Relaxed structures: amorphous Si29Ag8S63

A learned potential made each cell by melting and quenching, and DFT then relaxed it at 0 K.

A cell of the glass, with its volume free (8 Ag, 63 S and 29 Si atoms), relaxed in r2SCAN+rVV10:
100
Lattice="13.3032 0 0 0 13.3032 0 0 0 13.3032" pbc="T T T"
S 1.1 10.272 0.225
S 12.044 4.202 0.451
Si 10.797 13.194 0.544
Si 6.746 4.452 0.677
S 6.459 6.584 0.727
S 11.229 11.116 0.693
S 3.424 0.367 0.919
S 5.806 10.866 1.114
S 12.644 0.723 1.268
S 2.654 5.942 1.512
Si 4.664 2.005 1.671
S 9.16 13.223 1.893
Si 12.229 2.678 1.953
Si 4.793 12.487 2.095
S 9.597 6.441 2.288
S 8.775 9.661 2.342
Si 1.241 9.92 2.402
Si 10.037 11.349 2.479
Si 7.473 6.263 2.57
S 6.089 0.759 2.687
S 10.238 2.845 2.677
Ag 0.547 6.559 2.685
S 7.094 4.15 2.756
S 4.008 5.189 2.781
S 3.243 9.258 2.813
S 12.854 8.942 2.997
S 3.633 3.174 3.113
S 1.438 11.889 3.429
Si 10.14 4.799 3.51
S 0.413 2.774 3.551
Si 3.484 11.2 3.672
S 6.764 7.558 4.126
S 11.956 5.583 4.323
Si 8.277 9.083 4.328
S 10.957 11.783 4.39
S 1.871 7.063 4.915
Si 12.639 3.746 5.127
S 8.796 4.731 5.152
S 7.353 10.746 5.319
S 3.774 0.832 5.439
S 9.988 8.428 5.392
Ag 0.242 8.787 5.579
S 4.064 10.718 5.69
Ag 1.348 1.21 5.806
Ag 0.441 11.829 5.838
S 7.975 1.443 5.896
S 11.266 2.3 5.924
Si 10.633 10.371 6.029
Si 9.34 3.064 6.355
Si 1.941 5.754 6.439
S 3.903 4.797 6.65
S 0.591 4.08 6.785
Si 4.157 12.58 6.766
Si 8.611 11.097 7.043
S 12.348 10.165 7.205
Ag 3.618 2.442 7.295
Si 7.844 0.012 7.505
S 13.227 0.569 7.703
S 8.588 6.345 7.791
S 5.802 13.008 8.137
Si 8.768 4.262 8.318
S 1.86 6.792 8.322
S 5.272 7.293 8.326
S 2.78 12.089 8.401
Si 3.723 5.855 8.523
S 7.686 9.8 8.573
S 6.677 3.856 8.652
Si 6.836 5.984 8.883
S 8.846 1.026 9.126
Si 1.371 0.309 9.155
Ag 2.149 9.947 9.325
S 2.831 1.913 9.565
S 10.005 4.238 10.056
S 0.241 4.552 10.426
S 3.882 4.881 10.409
S 10.218 8.031 10.378
Si 8.832 9.689 10.37
S 10.176 11.36 10.415
S 0.413 8.767 10.51
Ag 12.793 11.056 10.529
Si 2.146 3.63 10.679
S 4.286 9.137 10.834
S 7.031 6.384 10.946
Si 9.081 13.135 10.894
S 0.626 13.164 11.043
S 4.665 11.186 11.168
Si 8.851 5.401 11.466
S 10.507 0.954 12.009
S 7.212 13.155 11.953
S 10.077 7.036 12.187
S 7.69 9.531 12.166
Ag 2.539 12.064 12.23
Si 1.362 8.457 12.34
S 3.512 8.049 12.402
Si 6.444 11.225 12.416
Si 0.44 4.764 12.563
S 2.035 3.368 12.787
S 8.534 3.91 12.933
S 5.327 3.059 13.233
S 0.222 6.837 13.195

A cell of the glass, with its volume free (8 Ag, 63 S and 29 Si atoms), relaxed in r2SCAN+rVV10:
100
Lattice="13.2308 0 0 0 13.2308 0 0 0 13.2308" pbc="T T T"
S 0.497 3.559 0.196
S 10.326 4.002 0.249
S 5.696 7.671 0.158
Ag 10.12 9.82 0.405
Ag 6.913 10.056 0.395
S 2.119 7.396 0.558
Si 4.106 0.86 0.729
Si 4.022 6.435 0.905
Si 1.518 1.899 1.098
S 1.722 10.721 1.287
S 8.671 0.925 1.38
S 11.621 7.75 1.469
S 4.913 12.245 1.457
Si 8.924 3.013 1.652
S 7.032 4.009 1.714
S 3.358 2.335 2.108
Ag 11.895 5.324 2.178
Si 2.134 8.783 2.172
S 0.251 0.713 2.273
S 8.372 6.872 2.317
S 8.54 10.133 2.313
Si 3.378 11.223 2.552
S 4.201 5.817 2.848
S 4.078 9.25 2.985
S 12.045 11.003 3.001
Si 12.128 8.86 3.218
Ag 2.032 4.814 3.284
Si 8.033 5.053 3.3
S 9.67 3.681 3.542
Si 8.859 8.504 3.607
S 13.089 3.958 3.927
S 0.897 8.286 3.852
Si 13.049 1.843 4.052
S 2.541 12.206 4.226
S 5.919 0.469 4.358
S 11.171 0.88 4.512
S 10.732 8.155 4.662
S 5.915 11.661 4.824
Si 11.301 11.947 4.853
S 7.67 1.223 5.1
S 9.356 11.438 5.14
S 7.04 5.059 5.188
S 7.5 8.589 5.292
S 1.179 1.339 5.658
Si 3.947 11.587 5.719
Si 7.587 6.757 6.348
S 12.741 11.689 6.484
S 2.456 4.424 6.613
S 5.247 2.735 6.846
S 3.188 7.613 6.819
Si 7.136 1.799 7.071
S 13.122 1.983 7.138
Si 3.687 9.659 7.099
S 13.015 8.396 7.201
Ag 8.509 11.899 7.349
S 3.766 13.06 7.278
Si 0.792 3.798 7.799
S 12.347 5.124 7.754
S 9.178 6.398 7.791
S 6.086 6.972 7.833
S 10.034 9.8 7.934
Si 12.144 10.227 7.901
S 8.673 2.939 7.991
S 5.505 10.197 8.137
S 7.007 0.209 8.568
Si 3.299 4.553 8.581
S 2.32 10.323 8.597
Si 12.827 6.968 8.742
S 5.183 3.462 8.805
Si 4.019 11.603 8.84
Si 3.165 6.883 8.899
S 10.317 0.115 9.239
Si 7.669 6.884 9.237
Si 8.621 1.354 9.44
S 1.809 3.516 9.678
Si 10.098 9.055 9.911
S 1.31 6.895 9.974
S 0.211 12.921 10.012
Si 12.681 10.892 10.179
Ag 4.67 1.564 10.33
S 11.297 7.289 10.264
S 4.36 7.925 10.369
S 8.073 8.677 10.4
S 11.89 2.948 10.543
Si 11.766 0.828 10.627
S 4.408 12.345 10.708
S 7.073 5.508 10.793
S 10.72 10.642 11.229
S 8.339 2.196 11.34
S 0.83 9.807 11.279
Si 5.358 6.506 11.622
Ag 2.711 11.204 12.078
S 7.649 11.977 12.082
S 4.114 5.015 12.481
Si 7.595 0.664 12.727
Si 11.862 2.716 12.682
S 11.553 0.613 12.756
S 2.332 0.668 12.769
S 5.666 1.759 12.824
Ag 12.792 8.752 12.952

A cell of the glass, with its volume free (8 Ag, 63 S and 29 Si atoms), relaxed in r2SCAN+rVV10:
100
Lattice="13.3028 0 0 0 13.3028 0 0 0 13.3028" pbc="T T T"
S 2.305 7.845 0.094
Si 2.54 5.733 0.292
S 10.622 4.651 0.743
Si 5.576 10.137 0.722
S 0.325 2.744 0.988
Si 8.773 5.637 1.14
S 7.643 10.671 1.14
S 4.266 11.628 1.121
S 12.518 7.823 1.389
S 10.943 0.543 1.513
S 5.326 8.168 1.59
S 3.777 2.128 1.813
Si 12.889 1.05 1.944
Si 11.311 6.231 2.038
S 1.122 12.887 2.145
Si 1.998 3.16 2.281
S 7.147 4.743 2.254
S 2.336 5.244 2.361
S 9.443 7.178 2.433
S 8.299 1.838 2.875
Si 7.626 10.913 3.252
S 12.284 5.048 3.551
S 9.588 11.69 3.616
S 0.145 11.756 3.597
Si 5.32 8.512 3.671
Si 7.925 3.649 3.962
S 12.427 1.766 4.068
S 6.508 12.533 4.107
Si 8.441 0.137 4.172
S 1.181 7.7 4.283
S 7.267 9.123 4.383
S 3.784 9.778 4.44
Si 1.176 2.663 4.454
S 4.764 6.663 4.545
Si 0.021 0.008 5.041
S 9.528 4.496 5.126
Si 0.127 5.995 5.104
Si 3.11 7.886 5.169
S 10.671 7.925 5.307
Ag 11.31 10.267 5.378
S 1.872 0.926 5.521
S 6.509 3.523 5.587
S 1.373 4.327 5.782
S 9.319 1.015 5.898
S 12.239 12.27 6.567
Si 8.137 4.364 6.721
Si 11.987 7.058 6.703
Ag 8.746 8.548 6.816
S 12.092 2.742 7.2
S 3.063 7.434 7.231
Si 10.166 12.844 7.164
S 4.658 13.067 7.167
S 2.126 10.849 7.279
Ag 6.897 12.136 7.264
S 9.071 11.107 7.52
S 12.944 8.772 7.597
S 7.571 6.22 7.682
Si 1.736 8.887 8.023
S 11.03 5.78 8.189
Si 3.908 11.5 8.296
S 8.65 3.161 8.464
Si 10.671 2.415 8.746
S 5.396 9.959 8.683
S 1.593 1.916 8.907
Si 0.013 3.322 8.905
S 5.053 2.997 8.972
S 10.337 0.34 9.11
S 0.732 5.318 9.173
Si 9.189 6.462 9.161
Ag 5.898 0.706 9.391
S 2.774 5.086 9.454
S 9.372 8.474 9.582
S 12.742 10.974 9.771
Si 3.174 3.032 9.882
S 2.234 8.681 10.075
Ag 9.089 11.243 10.231
S 11.744 3.23 10.368
S 3.519 12.004 10.37
Si 5.391 10.992 10.576
Ag 6.739 3.173 10.791
S 8.673 5.135 10.949
Si 0.446 9.481 10.903
S 6.928 12.365 10.953
S 12.435 7.867 11.315
Ag 7.72 8.765 11.281
Si 12.57 11.753 11.735
S 2.895 2.184 11.842
S 12.82 0.515 11.916
S 9.325 1.601 11.999
S 5.464 9.339 11.98
S 10.539 11.516 12.385
S 7.897 6.326 12.518
Si 10.773 0.395 12.646
S 0.75 5.155 12.571
S 0.783 10.607 12.697
S 4.43 5.092 12.912
Si 0.3 7.183 12.962
S 6.33 2.281 13.054
Si 4.382 2.944 13.185
Ag 5.696 13.189 13.159

A cell of the glass, with its volume free (8 Ag, 63 S and 29 Si atoms), relaxed in r2SCAN+rVV10:
100
Lattice="13.4629 0 0 0 13.4629 0 0 0 13.4629" pbc="T T T"
S 2.233 3.145 0.134
S 7.202 6.407 0.181
S 12.246 3.24 0.421
S 1.202 10.358 0.573
Si 7.652 11.674 0.63
S 12.597 13.026 0.9
Si 9.149 6.207 1.056
Si 4.682 10.197 1.223
S 3.881 12.173 1.2
S 9.63 11.391 1.262
S 6.966 0.108 1.38
S 4.184 5.786 1.585
S 6.746 10.021 1.625
S 0.96 7.203 1.784
S 9.593 8.007 2.032
Si 1.771 9.169 2.281
Si 5.21 13.139 2.561
Si 2.385 5.95 2.743
Ag 12.409 11.408 2.699
S 9.048 4.927 2.783
S 3.853 9.056 2.78
S 4.06 1.461 2.88
S 1.748 3.99 3.367
Si 8.934 6.864 3.714
S 10.814 9.864 3.881
S 0.855 9.982 3.973
S 7.16 1.939 4.158
S 8.845 12.583 4.154
S 5.267 11.84 4.313
S 7.059 7.667 4.392
Si 5.101 2.149 4.609
S 2.977 6.751 4.637
Ag 0.83 12.3 4.715
S 10.726 1.891 4.815
Ag 11.877 3.983 4.976
S 13.053 6.085 5
S 4.856 4.185 5.092
Si 2.756 4.697 5.11
Ag 12.408 8.521 5.216
Si 9.962 11.139 5.236
Si 7.904 0.43 5.553
S 9.929 6.894 5.597
S 0.489 0.92 5.908
Si 8.256 8.113 6.11
Si 5.822 12.966 6.055
Si 11.936 0.648 6.199
S 11.639 11.974 6.282
S 4.452 1.112 6.373
S 4.767 8.812 6.466
Si 9.387 1.927 6.601
S 8.677 10.12 6.655
Si 0.265 5.71 6.915
S 1.849 4.246 6.983
S 8.373 3.672 7.121
Ag 6.032 2.934 7.689
S 13.102 8.878 7.688
S 2.447 11.056 7.853
S 5.861 11.865 7.887
S 10.896 1.333 7.976
S 12.012 5.029 8.035
S 7.629 7.27 7.988
S 1.084 7.425 7.977
Si 4.44 10.286 7.957
Si 5.587 7.786 8.156
S 4.463 5.995 8.374
S 11.611 8.77 9.142
S 0.409 2.284 9.372
S 9.77 11.568 9.391
Ag 8.3 2.868 9.549
S 13.206 12.008 9.502
S 4.318 2.898 9.587
S 5.109 9.234 9.678
Si 12.628 3.974 9.752
Si 1.594 10.989 9.811
S 7.445 0.514 9.969
Si 4.919 4.803 10.101
Si 11.594 10.722 10.15
S 10.721 3.418 10.6
S 7.067 4.956 10.586
S 1.48 9.096 10.779
Ag 5.303 12.349 10.827
Si 8.793 12.665 10.941
S 0.246 5.1 11.233
S 0.162 1.575 11.308
Ag 5.829 1.764 11.331
S 2.801 12.014 11.321
S 3.83 5.825 11.659
S 7.443 11.281 11.979
S 10.163 0.239 12.144
S 11.511 10.317 12.212
Si 2.485 10.093 12.369
Si 0.41 3.37 12.47
Si 10.668 4.028 12.647
Si 7.177 4.527 12.699
S 4.341 9.213 12.826
S 10.616 6.116 12.963
S 8.769 3.177 13.235
Si 11.063 12.164 13.328
S 5.58 3.235 13.391
Si 3.825 4.557 13.356

A cell of the glass, with its volume free (8 Ag, 63 S and 29 Si atoms), relaxed in r2SCAN+rVV10:
100
Lattice="13.3964 0 0 0 13.3964 0 0 0 13.3964" pbc="T T T"
S 10.416 6.043 0.114
Si 1.653 9.68 0.226
S 4.966 2.575 0.734
S 3.549 5.666 0.85
Si 5.575 6.361 0.823
Si 3.68 0.856 0.998
S 1.605 1.386 1.01
S 0.348 11.157 0.99
S 8.04 12.317 1.028
S 11.312 0.519 1.092
S 5.493 8.556 1.066
Ag 7.446 2.017 1.164
Ag 12.511 6.895 1.361
S 2.523 9.055 2.043
S 0.543 4.905 2.078
S 6.992 6.021 2.38
S 8.866 9.039 2.352
Si 6.951 8.145 2.576
S 4.237 12.969 2.572
Si 2.484 5.121 2.666
Si 8.773 11.162 2.689
Si 0.698 9.959 2.776
S 10.652 0.148 3.006
S 8.845 2.723 3.093
S 12.49 8.693 3.157
S 10.823 11.494 3.175
S 3.044 3.113 3.368
Ag 10.742 3.823 4.043
S 7.303 11.914 4.058
S 2.822 6.637 4.233
Ag 0.188 6.821 4.313
S 1.097 13.337 4.423
S 6.225 8.565 4.534
Si 3.219 13.209 4.462
S 9.212 6.559 4.703
Si 1.348 11.198 4.715
S 7.828 2.103 4.799
S 3.446 11.217 5.198
Si 3.777 3.128 5.332
S 5.388 4.595 5.432
S 12.213 5.135 5.477
Si 8.063 8.142 5.523
S 9.47 9.702 5.746
S 4.244 1.114 5.853
Si 8.203 11.372 5.904
Si 3.623 5.725 6.013
S 0.251 10.141 6.212
Si 10.54 6.032 6.309
Si 9.048 1.287 6.371
S 11.082 2.063 6.358
S 9.753 12.67 6.493
S 2.473 4.093 6.746
S 3.793 7.507 7.149
S 6.522 11.083 7.247
Ag 6.595 3.689 7.468
S 9.303 4.729 7.488
S 7.43 7.526 7.457
S 11.338 7.629 7.538
S 7.676 1.551 7.927
Si 10.865 3.388 8.023
Si 0.754 10.714 8.218
Si 7.093 9.402 8.396
S 2.286 12.115 8.643
S 0.547 1.586 8.835
S 12.575 4.454 8.781
S 1.132 8.764 9.024
S 12.466 11.701 9.048
Si 4.554 7.107 9.115
S 5.693 5.35 9.223
S 9.125 9.849 9.209
Si 10.254 7.862 9.33
Si 0.616 13.044 9.637
S 10.53 2.17 9.75
S 5.495 8.97 9.75
Si 12.567 2.724 10.024
Ag 7.741 0.431 10.155
S 9.094 6.367 10.231
S 3.15 6.809 10.712
S 6.086 2.598 10.775
S 11.531 8.39 10.919
Si 1.982 8.58 10.978
S 6.984 11.613 11.053
S 2.758 2.613 11.25
Si 5.074 4.644 11.281
Si 8.768 10.599 11.328
S 0.624 13.025 11.744
S 2.9 10.279 11.938
S 10.452 11.829 11.855
Si 9.936 7.349 11.965
Si 4.614 1.942 12.075
S 12.97 2.952 12.103
Si 1.245 1.595 12.313
S 8.726 1.514 12.414
S 6.599 5.741 12.481
S 8.5 8.883 12.537
Ag 5.523 10.141 12.483
S 0.739 8.023 12.623
S 4.305 13.263 12.596
Ag 9.765 3.702 12.967
Si 9.636 13.231 13.301

A cell of the glass, with its volume free (8 Ag, 63 S and 29 Si atoms), relaxed in r2SCAN+rVV10:
100
Lattice="13.2535 0 0 0 13.2535 0 0 0 13.2535" pbc="T T T"
S 2.847 5.949 0.101
S 3.88 12.115 0.09
S 7.102 3.977 0.215
S 11.38 12.184 0.2
S 0.465 9.746 0.341
S 10.107 9.007 0.592
S 9.197 0.991 0.74
S 3.252 2.538 0.898
Si 11.726 10.275 0.998
S 5.168 8.324 1.257
Si 7.691 2.331 1.445
Ag 0.824 7.141 1.519
S 8.289 6.477 1.681
S 7.079 11.48 1.665
S 11.703 6.155 2.045
Si 10.113 7.53 2.158
Si 0.883 10.469 2.331
S 5.97 1.504 2.418
Si 6.416 7.134 2.518
S 1.966 12.281 2.637
S 12.551 1.625 2.875
S 8.977 3.314 2.885
S 2.246 8.932 2.876
S 12.174 10.631 3.075
Si 6.755 12.958 3.208
S 2.03 5.09 3.297
S 5.551 5.307 3.281
Si 0.909 0.491 3.73
S 10.117 8.556 4.065
S 2.652 1.637 4.152
S 6.664 8.459 4.161
S 8.562 0.003 4.309
Si 3.761 5.697 4.403
Si 8.673 2.127 4.609
S 5.216 12.256 4.596
Si 1.97 3.543 4.784
Si 12.263 1.926 4.973
Si 1.95 8.659 4.992
S 0.093 7.608 5.07
Si 8.448 7.748 5.07
S 9.127 5.748 5.357
S 3.703 7.545 5.483
S 13.181 0.033 5.596
S 7.001 2.953 5.72
S 0.083 3.596 5.766
S 10.391 2.236 5.909
S 3.608 4.218 5.963
S 2.03 10.42 6.077
S 6.183 11.588 6.309
Si 7.854 4.673 6.693
S 8.227 8.937 6.875
Si 12.715 8.269 6.985
S 11.645 10.111 6.951
S 4.189 0.987 7.238
Ag 4.209 10.103 7.154
S 6.294 5.975 7.378
Ag 1.97 13.127 7.367
S 11.293 6.927 7.856
Si 5.686 13.021 7.961
Ag 0.087 11.204 8.182
S 9.057 3.989 8.314
S 7.605 0.666 8.39
Si 7.215 7.694 8.353
S 1.088 7.868 8.363
Ag 3.977 3.05 8.549
Ag 10.06 9.165 8.693
S 5.294 8.551 8.86
S 12.679 4.511 9.051
S 0.968 1.761 9.203
Si 12.873 6.598 9.327
Si 7.85 2.575 9.405
S 4.707 11.853 9.591
S 6.081 3.588 9.937
S 1.643 11.762 9.871
S 2.8 4.742 10.033
S 8.488 7.757 9.973
Si 0.984 3.682 10.188
S 11.795 0.219 10.319
Si 5.154 9.944 10.54
Si 0.638 0.2 10.669
Ag 0.661 9.534 10.703
S 11.404 9.908 10.672
S 9.193 2.365 11.016
S 3.601 1.704 11.097
S 8.932 12.059 11.052
S 12.93 7.201 11.307
Si 10.995 11.836 11.383
S 5.866 6.335 11.647
S 3.472 8.954 11.563
Si 8.484 0.629 12.026
Si 5.537 4.217 11.991
S 6.62 10.17 12.045
S 6.378 0.554 12.085
Si 3.195 3.688 12.203
S 0.773 3.54 12.27
S 0.977 0.259 12.766
Si 4.347 7.284 12.788
Si 3.052 0.84 12.899
Ag 12.608 5.44 13.082
Si 5.99 11.975 13.118
